Relaxed point defects in InAlSb2 (I-42d)

Each is one defect in a periodic cell, named by the atoms that it adds and removes. Nearby atoms may have rearranged, and its site needn't be the most stable one. Unless it was free, the lattice is the bulk crystal's, which may come from another functional.

One Sb vacancy (Al12In12Sb23, charge +3), relaxed in r2SCAN:
47
Lattice="3.1852 -9.5557 -6.3295 3.1852 9.5557 -6.3295 9.5557 -3.1852 6.3295" pbc="T T T"
In 6.402 -3.224 -9.548
In 6.033 3.486 -9.157
Al 9.869 -0.355 -9.122
Sb 4.722 -4.88 -7.947
Sb 7.905 -1.519 -7.868
Sb 4.747 1.39 -7.893
Al 6.698 -6.016 -6.679
In 9.574 -3.219 -6.294
In 3.21 -3.117 -6.338
Al 6.394 0.022 -6.295
Al 12.728 -0.015 -6.295
In 9.547 3.177 -6.266
Al 6.347 6.358 -6.299
Sb 4.912 -1.566 -4.751
Sb 4.919 4.737 -4.76
Sb 7.837 -4.794 -4.667
Sb 14.156 -4.827 -4.7
Sb 11.263 -1.586 -4.74
Sb 7.855 1.579 -4.725
In 9.625 -6.408 -3.185
Al 12.695 -3.185 -3.189
Al 6.347 -3.144 -3.183
In 3.167 0.031 -3.225
Al 6.408 3.187 -3.184
In 9.528 6.364 -3.197
In 9.563 -0.006 -3.142
Sb 11.108 -10.949 -1.632
Sb 11.137 -4.649 -1.594
Sb 1.65 -1.741 -1.627
Sb 7.951 -1.727 -1.595
Sb 4.817 1.678 -1.631
Sb 11.166 1.723 -1.599
Sb 7.963 4.653 -1.583
Sb 8.003 -8.032 -1.538
Sb 4.831 -4.611 -1.535
In 12.387 6.066 -0.342
Al 9.53 -3.199 -0.039
In 6.431 0.019 -0.006
In 12.72 0 -0.003
Al 9.556 3.164 -0.042
Sb 11.012 -7.912 1.519
Sb 4.647 -1.556 1.525
Sb 11.002 -1.614 1.533
Sb 8.094 -4.76 1.578
Sb 8.128 1.587 1.564
Al 9.539 -6.36 3.145
Al 9.585 -0.029 3.103

One Sb vacancy (Al12In12Sb23, charge -3), loosely relaxed in r2SCAN:
47
Lattice="3.1852 -9.5557 -6.3295 3.1852 9.5557 -6.3295 9.5557 -3.1852 6.3295" pbc="T T T"
In 6.35 -3.225 -9.316
Sb 8 -1.231 -8.154
Sb 4.758 1.478 -7.917
Sb 4.856 -5.106 -7.721
In 9.457 -3.047 -6.452
Al 6.356 -0.062 -6.391
In 3.187 3.195 -6.31
In 3.215 -3.299 -6.248
Al 6.448 -6.7 -6.048
In 3.526 -9.458 -5.938
Sb 7.878 -4.758 -4.786
Sb 11.282 -1.592 -4.802
Sb 7.847 1.577 -4.805
Sb 14.226 -4.828 -4.711
Sb 4.937 -1.626 -4.722
Sb 4.897 4.811 -4.724
Al 5.6 -8.485 -4.255
In 3.573 -6.771 -3.242
Al 12.743 -3.219 -3.171
In 9.559 -0.011 -3.189
Al 6.399 3.176 -3.216
In 9.531 -6.381 -3.112
Al 6.39 -3.247 -3.142
In 3.214 -0.038 -3.112
Sb 7.762 -8.182 -1.834
Sb 4.751 -4.674 -1.573
Sb 8.007 -1.766 -1.57
Sb 1.558 -1.729 -1.552
Sb 4.858 1.712 -1.586
Sb 11.128 1.733 -1.575
Sb 7.931 4.687 -1.59
Sb 11.22 -11.103 -1.454
Sb 11.197 -4.707 -1.535
Al 9.518 -9.494 -0.107
In 6.447 -6.392 -0.081
Al 9.594 -3.229 0.033
Al 3.219 -3.147 -0.002
In 6.359 -0.089 0.031
Al 9.529 3.199 0.028
Sb 8.079 -4.787 1.612
Sb 11.035 -1.606 1.627
Sb 4.404 -1.357 1.634
Sb 8.095 1.562 1.622
Sb 11.094 -8.133 1.661
Al 9.61 -6.415 3.159
In 6.3 -3.053 3.16
Al 9.56 -0.038 3.254

One Sb vacancy (Al12In12Sb23, charge +1), relaxed in r2SCAN:
47
Lattice="3.1852 -9.5557 -6.3295 3.1852 9.5557 -6.3295 9.5557 -3.1852 6.3295" pbc="T T T"
In 6.336 -3.191 -9.581
Al 9.745 -0.333 -9.268
Sb 4.698 -4.871 -7.96
Sb 4.764 1.419 -7.959
Sb 7.877 -1.529 -7.875
Al 6.639 -6.046 -6.665
In 9.482 3.226 -6.355
In 9.592 -3.194 -6.312
Al 6.316 0.009 -6.315
In 3.366 -9.055 -5.809
Sb 14.248 -4.689 -4.783
Sb 7.834 1.573 -4.762
Sb 4.913 4.762 -4.773
Sb 7.828 -4.773 -4.7
Sb 4.856 -1.591 -4.733
Sb 11.293 -1.589 -4.738
In 3.221 -6.772 -3.541
In 9.572 -6.423 -3.189
Al 6.282 -3.207 -3.16
Al 12.704 -3.25 -3.159
In 3.094 -0.032 -3.161
In 9.545 -0.019 -3.167
Al 6.394 3.186 -3.205
Al 12.771 3.268 -3.047
Sb 4.647 -4.82 -1.779
Sb 7.922 -8.071 -1.595
Sb 11.091 -4.673 -1.584
Sb 7.915 -1.745 -1.598
Sb 4.796 1.679 -1.647
Sb 11.146 1.72 -1.591
Sb 7.963 4.652 -1.595
Sb 11.205 -10.992 -1.498
Sb 1.512 -1.523 -1.36
Al 3.146 -3.241 -0.106
Al 9.549 -9.516 -0.001
In 12.685 -6.359 0.027
Al 9.515 -3.194 -0.018
In 6.413 0.032 0.007
In 12.758 -0.003 -0.042
Al 9.606 3.236 -0.026
Sb 4.666 -1.646 1.5
Sb 11.013 -1.6 1.535
Sb 11.026 -7.97 1.639
Sb 8.094 -4.803 1.577
Sb 8.145 1.622 1.562
Al 9.536 -0.047 3.129
In 6.438 -3.176 3.223

One Sb vacancy (Al12In12Sb23, charge -1), relaxed in r2SCAN:
47
Lattice="3.1852 -9.5557 -6.3295 3.1852 9.5557 -6.3295 9.5557 -3.1852 6.3295" pbc="T T T"
In 6.333 -3.099 -9.561
In 7.025 2.519 -9.475
Al 9.301 0.25 -9.34
Sb 4.715 -4.878 -8.022
Sb 4.797 1.458 -7.921
Sb 7.914 -1.484 -7.848
Al 5.987 -6.695 -6.49
In 3.84 -8.847 -6.371
In 9.436 -3.316 -6.28
Al 6.288 -0.038 -6.295
In 3.215 3.202 -6.343
Al 12.765 -0.023 -6.239
Sb 14.46 -4.479 -4.893
Sb 7.571 -5.033 -4.821
Sb 4.86 -1.695 -4.78
Sb 11.222 -1.673 -4.724
Sb 7.808 1.577 -4.74
Sb 4.911 4.819 -4.743
In 9.485 -6.4 -3.201
Al 6.311 -3.293 -3.18
Al 12.794 -3.234 -3.176
In 3.166 -0.079 -3.237
Al 6.352 3.193 -3.177
In 9.532 -0.018 -3.146
Sb 4.716 1.693 -1.667
Sb 11.164 -10.938 -1.596
Sb 4.726 -4.702 -1.563
Sb 11.124 -4.692 -1.618
Sb 7.899 -1.767 -1.601
Sb 11.158 1.736 -1.592
Sb 7.957 4.682 -1.606
Sb 7.959 -8.084 -1.489
Sb 1.577 -1.657 -1.524
In 12.633 -6.489 0.008
Al 9.543 -3.197 -0.032
Al 3.192 -3.13 0.006
In 6.338 0.041 -0.038
Al 9.691 3.362 -0.023
In 6.384 -6.305 0.068
Sb 11.005 -1.587 1.545
Sb 8.111 1.714 1.465
Sb 4.491 -1.372 1.638
Sb 8.137 -4.761 1.654
Sb 11.23 -8.221 1.761
Al 9.48 0.062 3.055
Al 9.668 -6.43 3.189
In 6.33 -3.067 3.175

One Sb vacancy (Al12In12Sb23, charge -2, atomic moments summing to 0.5 μB), relaxed in r2SCAN:
47
Lattice="3.1852 -9.5557 -6.3295 3.1852 9.5557 -6.3295 9.5557 -3.1852 6.3295" pbc="T T T"
In 6.666 0.081 -12.202
In 6.359 -3.238 -9.315
Sb 8.007 -1.213 -8.186
Sb 4.768 1.458 -7.949
Sb 4.873 -5.114 -7.687
In 9.49 -3.034 -6.477
Al 6.375 -0.043 -6.402
In 3.229 -3.263 -6.279
In 3.202 3.197 -6.327
Al 6.44 -6.685 -5.948
Sb 7.901 -4.725 -4.784
Sb 11.282 -1.577 -4.81
Sb 7.829 1.582 -4.782
Sb 14.209 -4.858 -4.692
Sb 4.943 -1.607 -4.733
Sb 4.899 4.797 -4.725
Al 5.71 -8.668 -4.195
In 3.44 -6.7 -3.348
Al 6.4 -3.223 -3.153
Al 12.728 -3.221 -3.19
In 9.554 -0.012 -3.189
Al 6.377 3.174 -3.183
In 9.542 -6.362 -3.113
In 3.224 -0.019 -3.112
Al 12.766 3.173 -3.148
Sb 7.771 -8.163 -1.84
Sb 4.756 -4.714 -1.639
Sb 8.003 -1.756 -1.563
Sb 11.126 1.724 -1.576
Sb 7.94 4.67 -1.58
Sb 11.19 -4.683 -1.538
Sb 1.562 -1.698 -1.541
Sb 4.826 1.716 -1.532
Sb 11.243 -11.105 -1.437
Al 9.508 -9.5 -0.131
In 6.42 -6.41 -0.072
Al 3.195 -3.184 -0.032
Al 9.59 -3.216 0.036
In 6.377 -0.067 0.038
Al 9.527 3.174 0.038
Sb 11.051 -8.068 1.597
Sb 8.062 -4.78 1.593
Sb 11.052 -1.602 1.617
Sb 4.438 -1.42 1.594
Sb 8.101 1.555 1.65
In 6.319 -3.076 3.192
Al 9.589 -0.041 3.267

One Sb vacancy (Al12In12Sb23, charge -4, atomic moments summing to 0.4 μB), loosely relaxed in r2SCAN:
47
Lattice="3.1852 -9.5557 -6.3295 3.1852 9.5557 -6.3295 9.5557 -3.1852 6.3295" pbc="T T T"
In 6.353 -3.18 -9.343
Sb 8.051 -1.239 -8.149
Sb 4.806 1.491 -7.95
Sb 4.855 -5.066 -7.758
In 9.427 -3.087 -6.426
Al 6.382 -0.061 -6.408
In 3.206 -3.288 -6.259
In 3.216 3.173 -6.321
Al 6.314 -6.711 -6.019
In 3.54 -9.345 -5.943
Sb 7.847 -4.806 -4.769
Sb 11.285 -1.608 -4.804
Sb 7.841 1.582 -4.789
Sb 14.237 -4.789 -4.746
Sb 4.948 -1.622 -4.731
Sb 4.902 4.808 -4.719
Al 5.582 -8.521 -4.211
In 3.579 -6.725 -3.39
Al 12.758 -3.207 -3.171
In 9.571 -0.014 -3.194
Al 6.38 3.165 -3.183
In 9.509 -6.41 -3.091
Al 6.392 -3.254 -3.134
In 3.22 -0.051 -3.095
Sb 7.752 -8.227 -1.811
Sb 4.745 -4.692 -1.588
Sb 8.005 -1.757 -1.568
Sb 11.142 1.727 -1.569
Sb 7.942 4.673 -1.582
Sb 11.206 -11.095 -1.47
Sb 11.192 -4.696 -1.548
Sb 1.558 -1.72 -1.512
Sb 4.818 1.72 -1.545
Al 9.511 -9.479 -0.106
In 6.451 -6.404 -0.087
Al 3.251 -3.153 0.014
Al 9.599 -3.224 0.03
In 6.338 -0.096 0.049
Al 9.533 3.199 0.029
Sb 8.1 -4.8 1.602
Sb 11.046 -1.608 1.631
Sb 8.093 1.562 1.616
Sb 11.065 -8.104 1.654
Sb 4.441 -1.408 1.685
In 6.32 -3.081 3.133
Al 9.623 -6.4 3.171
Al 9.554 -0.028 3.248

One Al vacancy (Al11In12Sb24, charge -3), relaxed in r2SCAN:
47
Lattice="3.1852 -9.5557 -6.3295 3.1852 9.5557 -6.3295 9.5557 -3.1852 6.3295" pbc="T T T"
In 6.376 -0.005 -12.618
In 6.496 -3.114 -9.428
Al 9.504 -0.103 -9.45
In 6.254 3.106 -9.41
Sb 4.79 -4.872 -7.908
Sb 7.818 -1.281 -7.754
Sb 4.914 1.273 -7.749
In 9.495 -3.111 -6.444
In 3.251 3.116 -6.441
Al 6.367 -6.382 -6.335
Al 12.705 0.008 -6.331
Al 6.372 6.328 -6.341
In 3.27 -3.119 -6.212
In 9.461 3.11 -6.217
Sb 5.107 -1.434 -4.907
Sb 7.624 1.412 -4.924
Sb 7.828 -4.753 -4.762
Sb 11.233 -1.591 -4.759
Sb 4.914 -7.956 -4.703
Sb 14.197 -4.77 -4.684
Sb 4.899 4.748 -4.75
In 9.474 0.104 -3.26
Al 6.267 -3.154 -3.225
In 3.273 -0.1 -3.24
Al 6.462 3.125 -3.246
Al 12.735 3.179 -3.163
In 9.56 6.357 -3.166
In 9.539 -6.346 -3.144
Al 12.777 -3.063 -3.126
Sb 11.155 -11.008 -1.573
Sb 7.919 -8.089 -1.584
Sb 4.781 -4.693 -1.589
Sb 11.194 -4.641 -1.578
Sb 1.597 -1.717 -1.578
Sb 7.971 -1.74 -1.641
Sb 4.781 1.732 -1.619
Sb 11.134 1.716 -1.579
Sb 7.952 4.635 -1.577
Al 9.57 -3.171 -0.026
In 6.389 -0.007 -0.044
Al 9.579 3.21 0.008
Sb 11.017 -7.964 1.575
Sb 8.102 -4.78 1.558
Sb 4.657 -1.595 1.561
Sb 11.054 -1.596 1.581
Sb 8.095 1.602 1.586
Al 9.588 0.004 3.161

One Al vacancy (Al11In12Sb24, charge -2, atomic moments summing to 0.5 μB), relaxed in r2SCAN:
47
Lattice="3.1852 -9.5557 -6.3295 3.1852 9.5557 -6.3295 9.5557 -3.1852 6.3295" pbc="T T T"
In 6.379 0 -12.631
Al 9.519 -0.065 -9.471
In 6.45 -3.129 -9.445
In 6.31 3.126 -9.43
Sb 4.779 -4.871 -7.905
Sb 7.822 -1.287 -7.813
Sb 4.902 1.293 -7.816
Al 6.377 -6.373 -6.353
In 9.49 -3.107 -6.386
In 3.255 3.111 -6.366
Al 12.715 0.007 -6.332
Al 6.371 6.333 -6.34
In 3.266 -3.128 -6.194
In 9.47 3.116 -6.213
Sb 5.103 -1.413 -4.934
Sb 7.629 1.418 -4.933
Sb 7.816 -4.75 -4.755
Sb 4.923 -7.947 -4.732
Sb 14.194 -4.781 -4.719
Sb 11.24 -1.571 -4.741
Sb 4.919 4.753 -4.733
Al 6.266 -3.132 -3.227
In 3.276 -0.11 -3.233
In 9.465 0.106 -3.242
Al 6.464 3.117 -3.227
In 9.54 -6.35 -3.146
Al 12.758 -3.131 -3.138
Al 12.737 3.178 -3.148
Sb 11.158 -11.008 -1.578
Sb 7.923 -8.079 -1.578
Sb 4.796 -4.677 -1.586
Sb 11.179 -4.659 -1.565
Sb 1.599 -1.717 -1.576
Sb 7.966 -1.737 -1.638
Sb 4.783 1.724 -1.622
Sb 11.146 1.694 -1.574
Sb 7.947 4.65 -1.578
Al 9.565 -3.173 -0.021
In 6.379 -0.009 -0.037
Al 9.564 3.192 0.01
Sb 11.01 -7.969 1.588
Sb 8.105 -4.784 1.563
Sb 4.655 -1.603 1.567
Sb 11.048 -1.612 1.595
Sb 8.087 1.595 1.585
In 6.38 -3.196 3.164
Al 9.584 0.009 3.163

One In vacancy (Al12In11Sb24, charge -3), relaxed in r2SCAN:
47
Lattice="3.1852 -9.5557 -6.3295 3.1852 9.5557 -6.3295 9.5557 -3.1852 6.3295" pbc="T T T"
In 6.253 -3.117 -9.587
Sb 7.962 -1.464 -7.966
Sb 4.778 1.458 -7.96
Sb 4.79 -4.929 -7.929
In 9.568 -3.172 -6.356
Al 6.367 -0.011 -6.366
Al 6.303 -6.442 -6.265
In 3.188 -3.224 -6.32
In 3.194 3.162 -6.315
Sb 4.725 -8.186 -5.004
Sb 14.385 -4.577 -4.971
Sb 7.832 -4.783 -4.77
Sb 11.314 -1.586 -4.762
Sb 7.831 1.589 -4.75
Sb 4.897 -1.575 -4.735
Sb 4.91 4.802 -4.743
Al 6.302 -9.47 -3.276
In 3.295 -6.469 -3.294
Al 12.805 -3.283 -3.257
In 9.551 -6.378 -3.157
Al 6.369 -3.197 -3.174
In 9.59 0.002 -3.157
Al 6.365 3.195 -3.158
In 3.089 -0.111 -3.05
Sb 7.937 -8.113 -1.591
Sb 4.767 -4.675 -1.601
Sb 11.164 -4.639 -1.581
Sb 7.961 -1.723 -1.57
Sb 4.752 1.722 -1.586
Sb 11.163 1.751 -1.561
Sb 8.003 4.649 -1.591
Sb 11.346 -11.176 -1.352
Sb 1.394 -1.565 -1.335
Al 9.621 -9.593 -0.099
Al 3.129 -3.152 -0.094
In 6.404 -6.345 0.011
Al 9.562 -3.194 0.027
In 6.339 0.004 0.03
Al 9.615 3.254 0.082
Sb 11.004 -7.993 1.6
Sb 4.619 -1.628 1.594
Sb 11.007 -1.594 1.636
Sb 8.109 1.594 1.583
Sb 8.111 -4.773 1.651
Al 9.676 -6.323 3.247
Al 9.449 -0.054 3.249
In 6.454 -3.055 3.26

One In vacancy (Al12In11Sb24, charge -2, atomic moments summing to 0.5 μB), relaxed in r2SCAN:
47
Lattice="3.1852 -9.5557 -6.3295 3.1852 9.5557 -6.3295 9.5557 -3.1852 6.3295" pbc="T T T"
In 6.269 -3.109 -9.591
Sb 7.946 -1.463 -7.953
Sb 4.786 1.452 -7.955
Sb 4.801 -4.899 -7.935
In 9.551 -3.183 -6.355
Al 6.319 -6.426 -6.276
In 3.188 -3.215 -6.322
Al 6.357 -0.009 -6.345
In 3.202 3.162 -6.33
Sb 4.735 -8.168 -5.016
Sb 14.378 -4.574 -4.99
Sb 7.826 -4.783 -4.759
Sb 7.832 1.59 -4.751
Sb 4.893 -1.589 -4.729
Sb 11.28 -1.603 -4.749
Sb 4.905 4.789 -4.745
Al 6.294 -9.485 -3.252
In 3.288 -6.473 -3.278
Al 12.808 -3.276 -3.246
Al 6.369 -3.194 -3.162
In 9.572 0.005 -3.151
Al 6.367 3.188 -3.155
In 9.554 -6.369 -3.15
In 3.11 -0.09 -3.068
Sb 7.948 -8.112 -1.603
Sb 4.76 -4.674 -1.607
Sb 11.171 -4.643 -1.591
Sb 7.964 -1.725 -1.573
Sb 4.761 1.723 -1.588
Sb 11.152 1.733 -1.564
Sb 7.987 4.631 -1.575
Sb 11.288 -11.125 -1.415
Sb 1.424 -1.578 -1.375
Al 9.589 -9.58 -0.017
In 6.392 -6.354 0.015
Al 3.145 -3.158 -0.042
Al 9.572 -3.19 0.011
In 6.359 0.011 0.019
Al 9.616 3.231 0.091
Sb 11.02 -7.97 1.615
Sb 8.114 -4.778 1.614
Sb 4.646 -1.605 1.601
Sb 11.03 -1.6 1.608
Sb 8.101 1.59 1.603
Al 9.632 -6.329 3.246
Al 9.513 -0.045 3.229
In 6.437 -3.119 3.25

One interstitial Sb atom (Al12In12Sb25, charge +1), loosely relaxed in r2SCAN:
49
Lattice="3.1852 -9.5557 -6.3295 3.1852 9.5557 -6.3295 9.5557 -3.1852 6.3295" pbc="T T T"
In 6.352 -3.145 -9.588
Al 9.491 -0.173 -9.209
In 6.123 3.369 -9.214
Sb 4.617 -4.791 -8.089
Sb 4.66 1.417 -7.785
Sb 7.916 -1.699 -7.732
Al 6.572 -6.088 -6.986
In 9.639 -3.346 -6.28
In 15.852 -3.183 -6.337
Al 6.363 -0.039 -6.325
Al 12.728 -0.032 -6.215
Sb 6.8 -7.662 -4.987
Sb 7.935 1.552 -4.875
Sb 14.123 -4.799 -4.798
Sb 4.889 4.794 -4.802
Sb 7.734 -4.828 -4.711
Sb 11.261 -1.654 -4.684
Sb 4.852 -1.571 -4.744
Sb 4.294 -8.349 -4.054
Al 6.539 3.234 -3.414
Al 6.271 -3.169 -3.171
In 3.121 0.043 -3.224
In 9.543 -0.011 -3.165
In 9.573 -6.427 -3.118
Al 12.734 -3.229 -3.139
Sb 4.96 1.761 -1.935
Sb 11.116 -4.648 -1.56
Sb 1.592 -1.652 -1.566
Sb 7.913 -1.734 -1.622
Sb 11.158 1.709 -1.603
Sb 8.004 4.605 -1.647
Sb 11.119 -10.963 -1.537
Sb 8.009 -8.163 -1.508
Sb 4.78 -4.606 -1.502
In 6.282 0.008 -0.085
In 6.449 -6.364 -0.036
In 12.704 -6.353 0.026
Al 9.497 -3.179 -0.031
Al 3.152 -3.131 0.013
Al 9.537 3.125 -0.048
In 12.649 -0.006 0.066
Sb 8.005 1.579 1.497
Sb 10.97 -7.906 1.628
Sb 8.058 -4.726 1.596
Sb 10.901 -1.582 1.585
Sb 4.576 -1.546 1.621
Al 9.42 0.002 3.101
Al 9.523 -6.292 3.187
In 6.363 -3.121 3.184

One interstitial Sb atom (Al12In12Sb25, charge +3), relaxed in r2SCAN:
49
Lattice="3.1852 -9.5557 -6.3295 3.1852 9.5557 -6.3295 9.5557 -3.1852 6.3295" pbc="T T T"
In 6.334 -3.19 -9.577
In 6.304 3.251 -9.46
Al 9.389 -0.108 -9.411
Sb 4.679 -4.839 -8.006
Sb 4.778 1.449 -7.938
Sb 7.853 -1.57 -7.848
Al 6.229 -6.319 -6.483
In 9.604 -3.223 -6.369
Al 6.295 6.38 -6.36
Al 6.321 -0.012 -6.33
In 9.468 3.235 -6.296
In 3.214 -3.212 -6.242
Sb 4.822 -7.943 -4.758
Sb 7.801 -4.807 -4.793
Sb 14.158 -4.793 -4.787
Sb 11.269 -1.586 -4.802
Sb 7.798 1.558 -4.756
Sb 4.889 4.771 -4.763
Sb 8.005 -7.952 -4.738
Sb 4.908 -1.584 -4.703
Al 6.316 -3.234 -3.167
Al 12.776 -3.136 -3.248
In 3.119 -0.034 -3.16
In 9.593 0.027 -3.231
Al 6.385 3.209 -3.21
Al 12.671 3.165 -3.18
In 9.703 -6.172 -2.943
Sb 8.128 -1.888 -1.746
Sb 11.154 -11.02 -1.59
Sb 7.879 -8.083 -1.568
Sb 4.733 -4.623 -1.565
Sb 1.539 -1.755 -1.618
Sb 4.796 1.68 -1.61
Sb 11.116 1.699 -1.574
Sb 7.968 4.653 -1.648
Sb 11.331 -4.519 -1.462
In 6.533 -0.243 -0.221
Al 9.562 -9.578 -0.05
Al 9.512 3.191 -0.057
In 12.706 6.309 -0.055
In 12.753 -0.003 -0.039
Al 9.602 -3.187 0.054
Sb 8.02 1.571 1.535
Sb 10.954 -7.962 1.562
Sb 8.081 -4.779 1.553
Sb 4.622 -1.6 1.576
Sb 11.034 -1.544 1.59
Al 9.501 -0.021 3.139
In 6.412 -3.178 3.16

One interstitial Sb atom (Al12In12Sb25, charge -1), relaxed in r2SCAN:
49
Lattice="3.1852 -9.5557 -6.3295 3.1852 9.5557 -6.3295 9.5557 -3.1852 6.3295" pbc="T T T"
In 6.361 -3.214 -9.483
Sb 4.774 -5.025 -8.001
Sb 8.03 -1.449 -7.993
Sb 4.818 1.422 -7.928
In 9.634 -3.207 -6.362
Al 6.398 -0.067 -6.355
In 3.222 3.164 -6.361
Al 6.476 -6.339 -6.333
In 3.312 -3.278 -6.319
Al 12.771 -0.09 -6.299
In 9.575 3.134 -6.283
Al 6.365 6.372 -6.302
Sb 9.009 -5.907 -5.303
Sb 6.929 -3.875 -5.304
Sb 4.978 -7.906 -4.779
Sb 14.243 -4.792 -4.78
Sb 4.906 4.771 -4.751
Sb 11.301 -1.651 -4.704
Sb 4.845 -1.529 -4.705
Sb 7.829 1.543 -4.749
Al 6.403 -9.539 -3.245
In 3.223 -6.392 -3.167
Al 12.791 -3.244 -3.18
In 3.078 -0.004 -3.232
In 9.566 -0.03 -3.171
Al 6.376 3.155 -3.197
Al 6.251 -3.083 -2.967
In 9.8 -6.596 -2.823
Sb 4.711 1.674 -1.71
Sb 8.053 4.661 -1.719
Sb 11.163 -11.069 -1.609
Sb 1.595 -1.751 -1.584
Sb 11.17 1.704 -1.607
Sb 7.95 -8.202 -1.492
Sb 4.755 -4.695 -1.491
Sb 11.298 -4.679 -1.507
Sb 7.989 -1.712 -1.546
Al 9.599 -3.235 -0.069
In 6.381 0.08 -0.056
In 0.054 0.015 0.002
Al 9.568 3.184 -0.043
Sb 8.185 -4.822 1.521
Sb 4.698 -1.565 1.529
Sb 11.008 -1.624 1.501
Sb 11.059 -8.001 1.571
Sb 8.229 1.498 1.574
In 6.446 -3.209 3.035
Al 9.594 -6.412 3.145
Al 9.589 -0.114 3.109

One interstitial Sb atom (Al12In12Sb25, charge -3, atomic moments summing to 0.9 μB), loosely relaxed in r2SCAN:
49
Lattice="3.1852 -9.5557 -6.3295 3.1852 9.5557 -6.3295 9.5557 -3.1852 6.3295" pbc="T T T"
In 6.427 -3.169 -9.437
Sb 4.817 1.538 -7.874
Sb 8.026 -1.403 -7.849
Sb 4.866 -4.869 -7.74
In 3.191 -9.468 -6.28
Al 6.616 -6.45 -6.275
In 9.616 -3.161 -6.286
Al 6.402 0.048 -6.303
In 9.527 3.222 -6.316
Al 6.332 6.43 -6.287
In 3.173 3.176 -6.199
Sb 5.01 -1.671 -4.817
Sb 5.003 -7.932 -4.718
Sb 7.927 -4.773 -4.669
Sb 14.254 -4.709 -4.67
Sb 11.338 -1.541 -4.713
Sb 7.833 1.628 -4.668
Sb 4.993 4.793 -4.707
In 9.751 -6.378 -3.175
Al 6.463 -3.179 -3.174
Al 6.423 -9.524 -3.111
In 3.249 -6.314 -3.15
Al 12.791 -3.108 -3.121
In 9.559 0.007 -3.102
Al 12.695 3.155 -3.108
In 3.352 -0.279 -3.022
Al 6.399 3.148 -2.995
Sb 3.814 2.418 -2.5
Sb 11.245 -10.873 -1.555
Sb 8.017 -8.019 -1.564
Sb 4.792 -4.536 -1.562
Sb 7.968 -1.751 -1.553
Sb 8.075 4.734 -1.574
Sb 11.143 -4.507 -1.55
Sb 1.485 -1.738 -1.526
Sb 11.146 1.728 -1.483
In 5.475 -0.594 -0.852
Sb 6.063 2.056 -0.409
In 12.7 -6.301 -0.065
Al 9.578 -9.49 0.026
Al 9.497 -3.167 0.029
Al 9.589 3.24 0.106
Sb 11.033 -7.899 1.622
Sb 8.093 -4.781 1.627
Sb 11.032 -1.724 1.646
Sb 8.244 1.505 1.602
Sb 4.636 -1.607 1.664
In 6.481 -3.077 3.227
Al 9.779 0.05 3.216

One interstitial Sb atom (Al12In12Sb25, charge +2, atomic moments summing to 0.5 μB), relaxed in r2SCAN:
49
Lattice="3.1852 -9.5557 -6.3295 3.1852 9.5557 -6.3295 9.5557 -3.1852 6.3295" pbc="T T T"
In 6.351 -3.189 -9.552
Al 9.328 -0.038 -9.478
In 6.226 3.24 -9.484
Sb 4.736 -4.865 -7.969
Sb 7.882 -1.553 -7.852
Sb 4.757 1.443 -7.906
Al 6.211 -6.365 -6.392
In 9.598 -3.237 -6.361
Al 6.275 6.4 -6.38
In 3.225 -3.214 -6.265
Al 6.327 -0.024 -6.325
In 3.194 3.179 -6.337
In 9.451 3.245 -6.32
Sb 4.677 -7.948 -4.771
Sb 7.822 -4.823 -4.76
Sb 14.171 -4.791 -4.767
Sb 11.281 -1.596 -4.803
Sb 7.801 1.56 -4.753
Sb 4.904 4.777 -4.754
Sb 7.986 -7.95 -4.727
Sb 4.925 -1.614 -4.699
Al 6.329 -3.253 -3.151
Al 12.764 -3.152 -3.221
In 9.593 0.009 -3.228
Al 6.388 3.202 -3.189
Al 12.676 3.191 -3.214
In 3.159 -0.064 -3.133
In 9.791 -6.281 -3.028
Sb 11.115 -10.979 -1.66
Sb 8.096 -1.859 -1.71
Sb 7.85 -8.077 -1.589
Sb 4.687 -4.63 -1.592
Sb 1.491 -1.721 -1.605
Sb 4.803 1.682 -1.583
Sb 11.164 1.69 -1.612
Sb 7.991 4.636 -1.625
Sb 11.292 -4.558 -1.477
Al 9.535 -9.563 -0.076
In 6.601 -0.148 -0.124
Al 9.61 3.187 -0.071
In 12.603 6.358 -0.07
Al 9.59 -3.194 0.042
Sb 10.934 -7.937 1.529
Sb 8.044 -4.759 1.549
Sb 4.581 -1.566 1.55
Sb 8.222 1.578 1.546
Sb 11.07 -1.604 1.598
In 6.35 -3.153 3.134
Al 9.604 -0.038 3.142

One interstitial Sb atom (Al12In12Sb25, charge -2, atomic moments summing to 0.4 μB), loosely relaxed in r2SCAN:
49
Lattice="3.1852 -9.5557 -6.3295 3.1852 9.5557 -6.3295 9.5557 -3.1852 6.3295" pbc="T T T"
In 6.373 -3.192 -9.496
Sb 7.997 -1.426 -7.968
Sb 4.802 1.506 -7.962
Sb 4.966 -5.025 -7.874
Al 6.401 0.027 -6.399
Al 6.594 -6.382 -6.244
In 9.419 -3.172 -6.225
Sb 9.192 -6.679 -5.719
Sb 4.887 -1.62 -4.921
Sb 4.967 -7.915 -4.773
Sb 14.256 -4.759 -4.768
Sb 11.3 -1.585 -4.782
Sb 7.814 1.622 -4.762
Sb 4.918 4.794 -4.749
Sb 7.519 -4.401 -4.521
In 3.041 -0.15 -3.529
Al 6.405 -9.53 -3.217
In 3.231 -6.328 -3.214
Al 12.78 -3.166 -3.218
In 9.583 0.036 -3.215
In 9.614 -6.391 -3.062
Al 6.237 3.077 -3.129
In 9.467 6.293 -3.143
Al 6.159 -2.842 -2.986
Sb 4.504 1.486 -1.871
Sb 1.589 -1.722 -1.657
Sb 11.173 -11.076 -1.614
Sb 7.959 -8.096 -1.553
Sb 11.2 -4.622 -1.614
Sb 11.15 1.774 -1.621
Sb 4.744 -4.592 -1.547
Sb 7.936 -1.549 -1.541
Sb 7.862 4.577 -1.49
In 12.796 -6.479 -0.157
Al 9.481 -3.197 -0.142
Al 9.601 -9.57 -0.038
In 6.371 -6.347 0.001
Al 3.152 -3.134 -0.002
In 0.061 0.016 -0.012
In 12.759 0.048 -0.046
Al 9.564 3.126 0.085
In 6.466 0.152 0.164
Sb 10.989 -1.649 1.377
Sb 11.041 -7.941 1.529
Sb 8.099 -4.735 1.545
Sb 4.678 -1.563 1.551
Sb 8.587 1.509 1.951
Al 9.554 -6.356 3.102
Al 9.866 -0.263 3.274
